Relaxed surfaces of Zr2Si3 (Pmmn)

Miller indices refer to the conventional cell with roughly a = 3.7 Å, b = 3.7 Å, c = 49.1 Å. A slab's termination, or an adsorbate's site, needn't be the most stable one. Unless it was free, the lattice is the bulk crystal's, which may come from another functional.

A (001) slab (96 Si and 64 Zr atoms), relaxed in RPBE with the first 80 atoms held:
160
Lattice="0 7.55 0 -7.4915 -3.775 0 0 0 62.211" pbc="T T F"
Si -6.555 -0.944 6.183
Si -2.809 -0.944 6.183
Si -4.682 0.944 6.172
Si -0.936 0.944 6.172
Si -6.555 2.831 6.183
Si -2.809 2.831 6.183
Si -4.682 4.719 6.172
Si -0.936 4.719 6.172
Zr -4.682 -0.944 8.415
Zr -4.682 2.831 8.415
Zr -0.936 2.831 8.415
Zr -0.936 6.606 8.415
Si -6.555 -2.831 9.018
Si -6.555 0.944 9.018
Si -2.809 0.944 9.018
Si -2.809 4.719 9.018
Si -4.682 0.944 10.663
Si -0.936 0.944 10.663
Si -4.682 4.719 10.663
Si -0.936 4.719 10.663
Zr -6.555 -0.944 11.446
Zr -2.809 -0.944 11.446
Zr -6.555 2.831 11.446
Zr -2.809 2.831 11.446
Si -6.555 -2.831 13.588
Si -4.682 -0.944 13.588
Si -6.555 0.944 13.588
Si -2.809 0.944 13.588
Si -4.682 2.831 13.588
Si -0.936 2.831 13.588
Si -2.809 4.719 13.588
Si -0.936 6.606 13.588
Zr -4.682 0.944 15.727
Zr -0.936 0.944 15.727
Zr -4.682 4.719 15.727
Zr -0.936 4.719 15.727
Si -6.555 -0.944 16.522
Si -2.809 -0.944 16.522
Si -6.555 2.831 16.522
Si -2.809 2.831 16.522
Si -4.682 -0.944 18.093
Si -4.682 2.831 18.093
Si -0.936 2.831 18.093
Si -0.936 6.606 18.093
Zr -6.555 -2.831 18.747
Zr -6.555 0.944 18.747
Zr -2.809 0.944 18.747
Zr -2.809 4.719 18.747
Zr -4.682 -0.944 20.866
Zr -4.682 2.831 20.866
Zr -0.936 2.831 20.866
Zr -0.936 6.606 20.866
Si -6.555 -2.831 21.529
Si -6.555 0.944 21.529
Si -2.809 0.944 21.529
Si -2.809 4.719 21.529
Si -4.682 0.944 23.114
Si -0.936 0.944 23.114
Si -4.682 4.719 23.114
Si -0.936 4.719 23.114
Zr -6.555 -0.944 23.781
Zr -2.809 -0.944 23.781
Zr -6.555 2.831 23.781
Zr -2.809 2.831 23.781
Zr -4.682 0.944 25.881
Zr -0.936 0.944 25.881
Zr -4.682 4.719 25.881
Zr -0.936 4.719 25.881
Si -6.555 -0.944 26.553
Si -2.809 -0.944 26.553
Si -6.555 2.831 26.553
Si -2.809 2.831 26.553
Si -4.682 -0.944 28.135
Si -4.682 2.831 28.135
Si -0.936 2.831 28.135
Si -0.936 6.606 28.135
Zr -6.555 -2.831 28.807
Zr -6.555 0.944 28.807
Zr -2.809 0.944 28.807
Zr -2.809 4.719 28.807
Zr -4.682 -0.943 30.907
Zr -4.682 2.832 30.907
Zr -0.936 2.833 30.907
Zr -0.936 6.607 30.907
Si -6.555 -2.83 31.578
Si -6.555 0.945 31.578
Si -2.809 0.945 31.578
Si -2.809 4.72 31.578
Si -4.682 0.946 33.156
Si -0.936 0.946 33.156
Si -4.682 4.721 33.156
Si -0.936 4.721 33.156
Zr -6.555 -0.941 33.827
Zr -2.809 -0.941 33.827
Zr -6.555 2.834 33.827
Zr -2.809 2.834 33.827
Zr -4.682 0.95 35.932
Zr -0.936 0.95 35.931
Zr -4.682 4.724 35.931
Zr -0.936 4.724 35.932
Si -6.555 -0.938 36.596
Si -2.809 -0.937 36.596
Si -6.555 2.838 36.596
Si -2.809 2.837 36.596
Si -4.682 -0.936 38.178
Si -4.682 2.839 38.179
Si -0.936 2.839 38.178
Si -0.936 6.614 38.179
Zr -6.555 -2.823 38.841
Zr -6.555 0.952 38.84
Zr -2.809 0.952 38.84
Zr -2.809 4.727 38.84
Zr -4.682 -0.93 40.964
Zr -4.682 2.845 40.964
Zr -0.935 2.844 40.964
Zr -0.936 6.62 40.964
Si -6.554 -2.817 41.61
Si -6.554 0.958 41.609
Si -2.808 0.958 41.61
Si -2.808 4.733 41.609
Si -4.682 0.961 43.18
Si -0.936 0.96 43.182
Si -4.68 4.735 43.18
Si -0.936 4.735 43.179
Zr -6.554 -0.926 43.975
Zr -2.81 -0.926 43.981
Zr -6.554 2.848 43.978
Zr -2.808 2.849 43.98
Si -6.549 -2.81 46.112
Si -4.681 -0.921 46.117
Si -6.553 0.96 46.119
Si -2.809 0.965 46.117
Si -4.683 2.853 46.12
Si -0.934 2.852 46.118
Si -2.804 4.74 46.119
Si -0.93 6.625 46.114
Zr -4.686 0.964 48.272
Zr -0.932 0.963 48.26
Zr -4.675 4.745 48.267
Zr -0.929 4.734 48.265
Si -2.816 -0.911 48.997
Si -2.803 2.839 49.03
Si -6.538 2.877 49.015
Si -6.55 -0.941 49.063
Si -0.916 6.66 50.544
Si -4.676 -0.911 50.667
Si -4.673 2.876 50.658
Si -0.916 2.854 50.664
Zr -2.794 4.745 51.211
Zr -6.534 0.989 51.283
Zr -2.799 0.958 51.315
Zr -6.548 -2.781 51.444
Si -0.881 6.939 53.213
Si -0.933 4.476 53.327
Si -3.229 -0.914 53.488
Si -6.45 -0.754 53.473
Si -4.657 0.986 53.546
Si -2.84 2.899 53.455
Si -4.496 4.662 53.512
Si -0.798 1.669 54.232
